Relaxed structures from a DFT study of a Si vacancy near the interface of pseudomorphic Si0.5Ge0.5 on Si(001)

They can include metastable forms and reference structures, such as a clean host or a free molecule. Learned potentials proposed many of the starting structures, and made any amorphous part.

A periodic cell (Ge60Si179, charge -3, net moment 1 μB), relaxed in r2SCAN:
239
Lattice="12.174 0 0 0 12.174 0 0 0 33.1968" pbc="T T T"
Ge 7.908 0.597 0.691
Si 11.588 1.82 0.673
Si 3.042 3.024 0.73
Si 6.672 4.267 0.673
Ge 10.343 5.473 0.667
Ge 1.831 6.673 0.716
Si 5.463 7.968 0.689
Ge 9.117 9.164 0.701
Ge 0.627 10.313 0.697
Si 4.266 11.575 0.726
Ge 0.023 0.022 2.114
Si 3.649 1.21 2.115
Ge 7.248 2.453 2.112
Ge 10.994 3.629 2.102
Si 2.41 4.817 2.115
Ge 6.071 6.111 2.057
Ge 9.784 7.319 2.134
Si 1.226 8.5 2.128
Si 4.891 9.765 2.1
Si 8.479 10.962 2.13
Si 1.861 0.616 3.521
Si 5.442 1.792 3.523
Ge 9.124 3.043 3.528
Si 0.623 4.26 3.526
Ge 4.225 5.477 3.506
Ge 7.896 6.731 3.534
Si 11.634 7.882 3.525
Ge 3.054 9.152 3.517
Si 6.681 10.365 3.516
Ge 10.317 11.558 3.514
Si 6.078 -0.001 4.908
Si 0.02 6.066 4.897
Si 3.644 7.307 4.91
Si 7.284 8.565 4.905
Ge 10.991 9.703 4.916
Si 2.463 11.006 4.915
Ge 9.722 1.213 5
Ge 1.219 2.429 4.952
Ge 4.859 3.619 4.952
Ge 8.494 4.874 4.974
Si 7.848 0.616 6.339
Ge 1.841 6.661 6.324
Ge 5.471 7.905 6.301
Ge 9.119 9.091 6.336
Ge 0.643 10.42 6.349
Si 4.265 11.599 6.289
Si 11.573 1.818 6.389
Si 3.032 3.057 6.377
Si 6.683 4.22 6.365
Ge 10.392 5.479 6.362
Si 7.26 2.415 7.73
Si 10.988 3.627 7.743
Ge 4.85 9.78 7.715
Ge 8.549 10.989 7.739
Si 0.007 0.041 7.801
Ge 3.655 1.217 7.759
Si 2.459 4.85 7.763
Ge 6.08 6.052 7.767
Si 9.716 7.28 7.775
Ge 1.199 8.523 7.755
Ge 9.124 3.017 9.096
Si 7.919 6.693 9.142
Si 1.819 0.624 9.181
Si 5.484 1.865 9.162
Ge 0.626 4.239 9.179
Si 4.244 5.444 9.168
Ge 11.523 7.901 9.203
Ge 3.033 9.155 9.197
Ge 6.698 10.369 9.168
Si 10.381 11.548 9.16
Ge 8.511 4.87 10.541
Ge 6.106 0.063 10.595
Ge 9.735 1.182 10.571
Si 1.267 2.419 10.599
Si 4.836 3.641 10.556
Si 0.029 6.074 10.591
Ge 3.661 7.264 10.6
Ge 7.312 8.497 10.584
Si 10.916 9.754 10.577
Si 2.403 11.001 10.559
Si 7.934 0.616 12.031
Ge 11.602 1.804 11.994
Si 3.059 3.051 11.988
Ge 6.665 4.22 11.984
Ge 10.363 5.486 11.978
Si 1.822 6.639 11.989
Si 5.49 7.888 11.992
Si 9.123 9.184 11.982
Ge 0.587 10.364 11.964
Ge 4.217 11.602 11.977
Si 3.655 1.258 13.383
Si 7.329 2.416 13.405
Ge 10.945 3.641 13.444
Si 2.445 4.857 13.393
Ge 6.059 6.082 13.438
Ge 9.686 7.342 13.393
Ge 1.224 8.484 13.371
Ge 4.894 9.729 13.371
Si 8.553 10.977 13.385
Si 12.155 12.153 13.416
Ge 1.832 0.61 14.767
Ge 5.49 1.817 14.817
Si 9.09 3.031 14.826
Si 0.638 4.272 14.772
Si 4.22 5.478 14.838
Si 7.9 6.674 14.828
Ge 11.539 7.954 14.828
Ge 3.07 9.081 14.828
Ge 6.736 10.377 14.814
Si 10.349 11.556 14.789
Ge 9.673 1.171 16.235
Ge 1.209 2.464 16.204
Si 4.868 3.675 16.194
Si 8.512 4.857 16.184
Ge 0.023 6.069 16.203
Si 10.928 9.784 16.221
Ge 2.462 10.955 16.239
Si 3.703 7.29 16.264
Ge 7.318 8.498 16.252
Si 6.085 12.167 16.258
Si 11.543 1.813 17.586
Si 3.069 3.061 17.578
Si 6.692 4.265 17.564
Si 10.333 5.448 17.563
Si 1.859 6.713 17.593
Si 9.147 9.172 17.637
Si 0.582 10.354 17.578
Si 4.303 11.535 17.647
Si 7.874 0.466 17.706
Si 5.468 8.012 17.692
Si 3.658 1.231 18.925
Si 7.278 2.406 18.922
Si 10.938 3.638 18.935
Si 2.451 4.879 18.94
Si 6.109 6.108 18.931
Si 9.758 7.289 18.908
Si 1.235 8.541 18.936
Si 12.146 12.166 18.944
Si 5.063 9.892 19.163
Si 8.323 10.764 19.179
Si 1.82 0.608 20.274
Si 5.473 1.792 20.313
Si 9.107 3.028 20.283
Si 0.607 4.26 20.275
Si 4.279 5.496 20.291
Si 7.928 6.746 20.293
Si 11.577 7.911 20.278
Si 3.088 9.181 20.255
Si 10.291 11.527 20.258
Si 7.34 8.763 21.38
Si 6.052 11.953 21.407
Si 9.704 1.181 21.626
Si 1.205 2.43 21.633
Si 4.871 3.651 21.63
Si 8.521 4.883 21.618
Si 0.015 6.09 21.636
Si 3.68 7.35 21.621
Si 10.96 9.74 21.639
Si 2.432 10.963 21.645
Si 7.811 0.534 22.875
Si 5.582 8.001 22.86
Si 9.096 9.116 22.929
Si 4.293 11.592 22.938
Si 11.538 1.817 22.977
Si 3.04 3.048 22.985
Si 6.698 4.268 22.983
Si 10.35 5.479 22.983
Si 1.853 6.711 22.979
Si 0.607 10.351 22.989
Si 12.164 0.001 24.346
Si 3.652 1.212 24.328
Si 7.295 2.389 24.284
Si 10.951 3.648 24.34
Si 2.44 4.879 24.34
Si 6.098 6.147 24.28
Si 9.734 7.319 24.322
Si 1.222 8.527 24.345
Si 4.882 9.75 24.291
Si 8.509 10.951 24.295
Si 1.825 0.617 25.694
Si 5.479 1.828 25.681
Si 9.111 3.023 25.674
Si 0.608 4.267 25.697
Si 4.284 5.502 25.669
Si 7.913 6.7 25.683
Si 11.561 7.916 25.694
Si 3.066 9.137 25.676
Si 6.695 10.348 25.675
Si 10.324 11.565 25.682
Si 4.88 3.663 27.037
Si 8.512 4.861 27.039
Si 3.655 7.31 27.046
Si 7.302 8.525 27.047
Si 2.441 10.959 27.043
Si 6.087 12.172 27.044
Si 9.734 1.215 27.055
Si 1.218 2.442 27.058
Si 12.171 6.093 27.06
Si 10.948 9.745 27.052
Si 7.905 0.608 28.416
Si 11.564 1.83 28.417
Si 3.053 3.055 28.408
Si 6.696 4.258 28.418
Si 10.338 5.473 28.41
Si 1.83 6.703 28.416
Si 5.478 7.91 28.411
Si 9.123 9.133 28.419
Si 0.612 10.355 28.405
Si 4.262 11.569 28.411
Si 0.012 0.005 29.778
Si 3.653 1.224 29.774
Si 7.298 2.429 29.787
Si 10.954 3.652 29.783
Si 2.442 4.877 29.78
Si 6.08 6.083 29.78
Si 9.727 7.3 29.777
Si 1.218 8.534 29.776
Si 4.868 9.737 29.769
Si 8.518 10.961 29.784
Si 9.129 3.038 31.146
Si 0.619 4.256 31.14
Si 7.899 6.696 31.147
Si 11.56 7.917 31.129
Si 3.049 9.136 31.143
Si 6.684 10.35 31.14
Si 10.357 11.574 31.134
Si 1.838 0.61 31.153
Si 5.466 1.829 31.154
Si 4.261 5.481 31.159
Si 9.767 1.221 32.509
Si 1.235 2.437 32.521
Si 4.846 3.647 32.531
Si 8.483 4.855 32.498
Si 0.006 6.091 32.476
Si 3.668 7.32 32.514
Si 7.277 8.524 32.505
Si 10.956 9.745 32.485
Si 2.473 10.961 32.517
Si 6.055 12.165 32.507

A periodic cell (Ge60Si179, charge -2), relaxed in r2SCAN:
239
Lattice="12.174 0 0 0 12.174 0 0 0 33.1968" pbc="T T T"
Ge 7.923 0.602 0.689
Si 11.603 1.826 0.673
Si 3.057 3.029 0.73
Si 6.688 4.27 0.671
Ge 10.358 5.479 0.665
Ge 1.846 6.677 0.715
Si 5.478 7.97 0.689
Ge 9.131 9.17 0.699
Ge 0.643 10.32 0.698
Si 4.281 11.579 0.726
Ge 0.029 0.026 2.113
Si 3.656 1.211 2.116
Ge 7.255 2.455 2.111
Ge 11 3.633 2.102
Si 2.418 4.821 2.115
Ge 6.079 6.111 2.056
Ge 9.789 7.321 2.131
Si 1.232 8.501 2.126
Si 4.896 9.765 2.1
Si 8.485 10.965 2.128
Si 1.864 0.615 3.522
Si 5.446 1.794 3.524
Ge 9.127 3.046 3.528
Si 0.627 4.261 3.526
Ge 4.231 5.478 3.507
Ge 7.9 6.732 3.533
Si 11.637 7.882 3.523
Ge 3.058 9.15 3.516
Si 6.684 10.365 3.516
Ge 10.32 11.559 3.513
Si 0.017 6.065 4.897
Si 3.64 7.304 4.913
Si 7.277 8.562 4.907
Ge 10.985 9.7 4.915
Si 2.457 11.001 4.916
Si 6.071 12.171 4.91
Ge 9.717 1.211 4.998
Ge 1.216 2.427 4.952
Ge 4.854 3.618 4.954
Ge 8.487 4.873 4.975
Si 7.839 0.615 6.338
Ge 1.833 6.657 6.327
Ge 5.463 7.903 6.306
Ge 9.111 9.089 6.335
Ge 0.634 10.411 6.349
Si 4.254 11.593 6.292
Si 11.566 1.814 6.385
Si 3.026 3.052 6.379
Si 6.673 4.221 6.369
Ge 10.383 5.477 6.36
Si 7.247 2.411 7.731
Si 10.972 3.621 7.74
Ge 4.829 9.773 7.722
Ge 8.529 10.984 7.738
Si 12.162 0.032 7.797
Ge 3.636 1.208 7.762
Si 2.444 4.843 7.766
Ge 6.061 6.049 7.774
Si 9.701 7.276 7.773
Ge 1.181 8.513 7.76
Ge 9.11 3.011 9.098
Si 7.902 6.69 9.143
Si 1.795 0.609 9.182
Si 5.466 1.856 9.16
Ge 0.607 4.229 9.178
Si 4.219 5.441 9.177
Ge 11.501 7.89 9.21
Ge 3.008 9.146 9.206
Ge 6.678 10.363 9.169
Si 10.36 11.543 9.157
Ge 8.493 4.864 10.539
Ge 6.08 0.054 10.598
Ge 9.709 1.173 10.572
Si 1.228 2.4 10.596
Si 4.811 3.629 10.552
Si 0.002 6.055 10.595
Ge 3.62 7.258 10.618
Ge 7.285 8.491 10.588
Si 10.887 9.748 10.575
Si 2.367 10.99 10.569
Si 7.909 0.603 12.033
Ge 11.566 1.786 12.007
Si 3.021 3.035 11.969
Ge 6.645 4.21 11.971
Ge 10.343 5.459 11.991
Si 1.771 6.637 12.012
Si 5.457 7.881 11.995
Si 9.096 9.176 11.983
Ge 0.544 10.358 11.977
Ge 4.186 11.592 11.977
Si 3.609 1.251 13.372
Si 7.305 2.41 13.398
Si 2.398 4.828 13.38
Ge 6.03 6.065 13.424
Ge 9.67 7.33 13.384
Ge 1.145 8.483 13.403
Ge 4.856 9.722 13.377
Si 8.521 10.965 13.393
Si 12.097 12.134 13.443
Ge 10.904 3.607 13.472
Ge 1.787 0.606 14.763
Ge 5.45 1.823 14.783
Si 0.603 4.251 14.786
Si 4.181 5.44 14.8
Si 7.886 6.649 14.792
Ge 3.015 9.078 14.82
Ge 6.701 10.367 14.818
Si 10.291 11.531 14.838
Si 9.046 2.984 14.863
Ge 11.452 7.974 14.895
Si 6.043 0.018 16.223
Ge 1.163 2.438 16.227
Si 4.838 3.663 16.185
Si 8.495 4.85 16.172
Ge 12.162 6.06 16.204
Si 3.635 7.242 16.2
Ge 7.32 8.463 16.213
Ge 2.372 10.945 16.235
Ge 9.582 1.11 16.315
Si 10.77 9.781 16.345
Si 6.673 4.274 17.541
Si 11.489 1.776 17.614
Si 3.049 3.036 17.58
Si 10.311 5.441 17.564
Si 1.833 6.699 17.584
Si 5.435 7.914 17.552
Si 0.502 10.347 17.605
Si 4.251 11.542 17.57
Si 7.737 0.395 17.805
Si 8.93 9.226 17.813
Si 3.632 1.198 18.931
Si 7.259 2.43 18.894
Si 10.926 3.633 18.937
Si 2.451 4.872 18.932
Si 6.114 6.11 18.91
Si 9.767 7.305 18.893
Si 1.286 8.556 18.927
Si 5.162 9.829 18.899
Si 12 12.117 19.001
Si 7.601 10.642 19.602
Si 3.214 9.203 20.2
Si 1.763 0.587 20.263
Si 5.472 1.835 20.297
Si 9.1 3.014 20.281
Si 0.609 4.26 20.27
Si 4.293 5.5 20.272
Si 7.961 6.711 20.279
Si 11.607 7.931 20.267
Si 10.055 11.466 20.294
Si 7.459 8.725 21.398
Si 6.307 12.1 21.401
Si 9.762 1.2 21.643
Si 1.238 2.437 21.626
Si 4.891 3.676 21.633
Si 8.547 4.87 21.621
Si 0.041 6.106 21.623
Si 3.727 7.367 21.591
Si 10.999 9.768 21.63
Si 2.518 10.97 21.598
Si 5.625 8.024 22.837
Si 4.43 11.581 22.842
Si 7.921 0.637 22.97
Si 11.59 1.839 22.981
Si 3.073 3.058 22.977
Si 6.727 4.283 22.987
Si 10.383 5.488 22.978
Si 1.892 6.728 22.956
Si 9.178 9.123 22.964
Si 0.681 10.359 22.955
Si 0.051 0.006 24.323
Si 3.742 1.202 24.267
Si 7.337 2.453 24.344
Si 10.996 3.668 24.342
Si 2.478 4.897 24.326
Si 6.147 6.171 24.267
Si 9.778 7.316 24.341
Si 1.266 8.539 24.329
Si 4.941 9.771 24.269
Si 8.562 10.97 24.31
Si 1.9 0.618 25.651
Si 5.511 1.844 25.689
Si 9.166 3.059 25.7
Si 0.651 4.289 25.694
Si 4.323 5.526 25.652
Si 7.95 6.71 25.691
Si 11.61 7.927 25.692
Si 3.112 9.154 25.654
Si 6.739 10.364 25.675
Si 10.386 11.575 25.68
Si 6.122 0.011 27.044
Si 1.274 2.446 27.028
Si 4.909 3.685 27.03
Si 3.694 7.329 27.034
Si 7.337 8.539 27.049
Si 2.485 10.97 27.028
Si 9.78 1.226 27.052
Si 8.551 4.882 27.059
Si 0.037 6.107 27.063
Si 10.991 9.754 27.052
Si 7.944 0.618 28.412
Si 11.616 1.838 28.401
Si 3.085 3.072 28.402
Si 6.725 4.268 28.418
Si 10.378 5.494 28.42
Si 1.869 6.72 28.412
Si 5.51 7.922 28.409
Si 9.159 9.145 28.417
Si 0.654 10.367 28.398
Si 4.296 11.579 28.408
Si 0.045 0.014 29.771
Si 3.681 1.236 29.767
Si 7.325 2.436 29.784
Si 10.992 3.658 29.774
Si 2.468 4.889 29.776
Si 6.105 6.093 29.778
Si 9.756 7.315 29.783
Si 1.249 8.546 29.773
Si 4.894 9.746 29.768
Si 8.546 10.971 29.782
Si 1.865 0.62 31.149
Si 9.158 3.045 31.137
Si 0.645 4.267 31.138
Si 7.922 6.704 31.145
Si 11.588 7.931 31.129
Si 3.074 9.145 31.143
Si 6.709 10.357 31.138
Si 10.384 11.583 31.129
Si 5.49 1.836 31.151
Si 4.284 5.489 31.157
Si 9.785 1.227 32.506
Si 1.253 2.444 32.52
Si 4.864 3.653 32.529
Si 8.504 4.859 32.493
Si 0.023 6.099 32.475
Si 3.684 7.326 32.513
Si 7.294 8.529 32.505
Si 10.974 9.755 32.487
Si 2.491 10.969 32.517
Si 6.073 12.17 32.506

A periodic cell (Ge60Si179, charge -2), relaxed in r2SCAN:
239
Lattice="12.174 0 0 0 12.174 0 0 0 33.1968" pbc="T T T"
Ge 7.902 0.608 0.69
Si 11.584 1.829 0.674
Si 3.037 3.034 0.728
Si 6.665 4.278 0.67
Ge 10.34 5.482 0.668
Ge 1.83 6.682 0.716
Si 5.461 7.976 0.689
Ge 9.114 9.173 0.703
Ge 0.626 10.323 0.698
Si 4.264 11.585 0.723
Ge 0.021 0.029 2.113
Si 3.648 1.217 2.114
Ge 7.244 2.462 2.111
Ge 10.992 3.636 2.103
Si 2.41 4.825 2.115
Ge 6.071 6.118 2.058
Ge 9.782 7.325 2.134
Si 1.226 8.506 2.127
Si 4.889 9.772 2.099
Si 8.476 10.971 2.128
Si 1.861 0.614 3.521
Si 5.442 1.792 3.523
Ge 9.124 3.042 3.527
Si 0.625 4.258 3.527
Ge 4.229 5.476 3.508
Ge 7.899 6.729 3.534
Si 11.635 7.88 3.525
Ge 3.057 9.149 3.516
Si 6.681 10.363 3.517
Ge 10.317 11.556 3.514
Si 0.024 6.062 4.9
Si 3.648 7.302 4.913
Si 7.285 8.56 4.907
Ge 10.991 9.697 4.917
Si 2.464 11.001 4.915
Si 6.079 12.17 4.909
Ge 9.724 1.209 5
Ge 1.223 2.425 4.952
Ge 4.863 3.616 4.954
Ge 8.498 4.869 4.975
Si 7.852 0.605 6.34
Ge 1.847 6.649 6.327
Ge 5.477 7.892 6.305
Ge 9.123 9.078 6.338
Ge 0.646 10.404 6.348
Si 4.268 11.586 6.29
Si 11.578 1.804 6.387
Si 3.039 3.045 6.378
Si 6.691 4.207 6.368
Ge 10.398 5.465 6.363
Si 7.272 2.4 7.735
Si 10.996 3.611 7.746
Ge 4.854 9.765 7.716
Ge 8.552 10.975 7.74
Si 0.01 0.023 7.799
Ge 3.661 1.203 7.759
Si 2.468 4.835 7.766
Ge 6.088 6.036 7.771
Si 9.723 7.263 7.777
Ge 1.204 8.507 7.758
Ge 9.14 2.99 9.106
Si 7.929 6.666 9.149
Si 1.826 0.597 9.177
Si 5.493 1.841 9.163
Ge 0.638 4.215 9.181
Si 4.255 5.418 9.172
Ge 11.53 7.876 9.207
Ge 3.041 9.131 9.198
Ge 6.705 10.345 9.169
Si 10.386 11.526 9.16
Ge 6.115 0.038 10.597
Ge 9.754 1.154 10.584
Si 1.278 2.388 10.597
Si 4.848 3.611 10.561
Ge 8.523 4.839 10.55
Si 0.038 6.045 10.594
Ge 3.671 7.239 10.6
Ge 7.32 8.471 10.587
Si 10.921 9.73 10.577
Si 2.411 10.976 10.558
Si 7.944 0.583 12.034
Ge 11.628 1.768 12.008
Si 3.071 3.005 11.987
Ge 6.678 4.18 11.993
Ge 10.379 5.444 11.989
Si 1.834 6.607 11.988
Si 5.5 7.853 11.994
Si 9.134 9.149 11.985
Ge 0.595 10.338 11.96
Ge 4.227 11.568 11.977
Si 3.669 1.214 13.395
Si 7.34 2.372 13.421
Si 2.447 4.809 13.378
Ge 6.069 6.044 13.439
Ge 9.699 7.303 13.396
Ge 1.232 8.456 13.359
Ge 4.904 9.695 13.372
Si 8.568 10.944 13.386
Si 0.018 12.117 13.435
Ge 10.962 3.597 13.461
Ge 1.874 0.554 14.811
Ge 5.502 1.758 14.837
Si 9.102 2.984 14.843
Si 0.659 4.229 14.784
Si 4.222 5.405 14.815
Si 7.914 6.625 14.828
Ge 11.558 7.913 14.821
Ge 3.074 9.045 14.819
Ge 6.752 10.332 14.813
Si 10.37 11.528 14.782
Ge 1.241 2.425 16.225
Si 4.878 3.621 16.2
Si 8.518 4.81 16.196
Ge 0.022 6.028 16.206
Si 3.664 7.21 16.206
Ge 7.33 8.45 16.244
Si 10.961 9.757 16.197
Ge 9.7 1.124 16.254
Ge 2.526 10.891 16.298
Si 6.112 12.104 16.283
Si 11.563 1.801 17.597
Si 3.107 2.994 17.611
Si 6.699 4.193 17.571
Si 10.33 5.429 17.57
Si 1.855 6.665 17.596
Si 5.443 7.845 17.595
Si 9.187 9.13 17.598
Si 0.596 10.328 17.584
Si 7.896 0.425 17.728
Si 4.398 11.42 17.736
Si 7.304 2.358 18.949
Si 10.942 3.63 18.942
Si 6.12 6.036 18.922
Si 9.731 7.27 18.909
Si 1.208 8.502 18.933
Si 0.012 12.163 18.943
Si 3.72 1.148 18.968
Si 2.466 4.834 18.951
Si 5.071 9.575 19.159
Si 8.444 10.723 19.168
Si 1.848 0.589 20.291
Si 9.09 3.11 20.299
Si 0.606 4.259 20.284
Si 4.294 5.441 20.3
Si 7.817 6.981 20.257
Si 11.54 7.922 20.28
Si 3.048 9.097 20.268
Si 10.341 11.579 20.277
Si 5.546 1.661 20.361
Si 7.007 9.412 20.962
Si 9.707 1.249 21.639
Si 1.219 2.43 21.637
Si 4.902 3.581 21.638
Si 8.458 5.039 21.569
Si 12.159 6.101 21.634
Si 2.464 10.938 21.647
Si 3.654 7.294 21.651
Si 10.948 9.772 21.651
Si 6.19 11.883 21.653
Si 5.554 8.135 22.764
Si 8.934 9.271 22.767
Si 7.879 0.643 23.004
Si 11.544 1.855 22.985
Si 3.043 3.06 22.992
Si 6.692 4.34 22.969
Si 10.294 5.543 22.96
Si 1.812 6.71 22.988
Si 0.613 10.368 22.987
Si 4.282 11.595 23.004
Si 6.081 6.254 24.208
Si 9.638 7.441 24.208
Si 12.164 0.026 24.346
Si 3.642 1.242 24.348
Si 7.3 2.502 24.328
Si 10.93 3.707 24.323
Si 2.428 4.896 24.341
Si 1.202 8.544 24.346
Si 4.842 9.749 24.331
Si 8.531 10.993 24.332
Si 4.284 5.563 25.632
Si 7.89 6.758 25.639
Si 11.489 7.966 25.634
Si 1.814 0.645 25.705
Si 5.476 1.874 25.689
Si 9.121 3.084 25.7
Si 0.588 4.301 25.69
Si 3.028 9.157 25.705
Si 6.683 10.38 25.674
Si 10.336 11.596 25.709
Si 6.08 0.033 27.042
Si 4.871 3.721 27.019
Si 8.504 4.929 27.027
Si 12.13 6.143 27.023
Si 7.29 8.558 27.042
Si 9.733 1.254 27.063
Si 1.199 2.477 27.057
Si 3.637 7.332 27.051
Si 10.944 9.768 27.059
Si 2.421 10.987 27.059
Si 7.9 0.637 28.415
Si 11.558 1.859 28.428
Si 3.043 3.096 28.393
Si 6.69 4.298 28.404
Si 10.327 5.515 28.407
Si 1.797 6.731 28.398
Si 5.467 7.936 28.407
Si 9.112 9.158 28.418
Si 0.6 10.376 28.419
Si 4.255 11.599 28.409
Si 0 0.028 29.784
Si 3.645 1.258 29.763
Si 7.29 2.463 29.776
Si 10.944 3.687 29.78
Si 2.419 4.907 29.769
Si 6.072 6.112 29.777
Si 9.72 7.331 29.782
Si 1.211 8.554 29.78
Si 4.862 9.763 29.766
Si 8.51 10.987 29.783
Si 1.834 0.632 31.148
Si 5.459 1.854 31.145
Si 9.12 3.061 31.141
Si 0.609 4.277 31.14
Si 4.247 5.503 31.148
Si 7.891 6.716 31.147
Si 11.555 7.937 31.134
Si 3.045 9.153 31.141
Si 6.678 10.369 31.138
Si 10.347 11.592 31.139
Si 6.05 0.012 32.501
Si 9.758 1.241 32.509
Si 1.228 2.453 32.52
Si 4.836 3.669 32.524
Si 8.478 4.873 32.498
Si 0 6.109 32.48
Si 3.664 7.337 32.513
Si 7.273 8.542 32.505
Si 10.951 9.763 32.491
Si 2.469 10.979 32.514
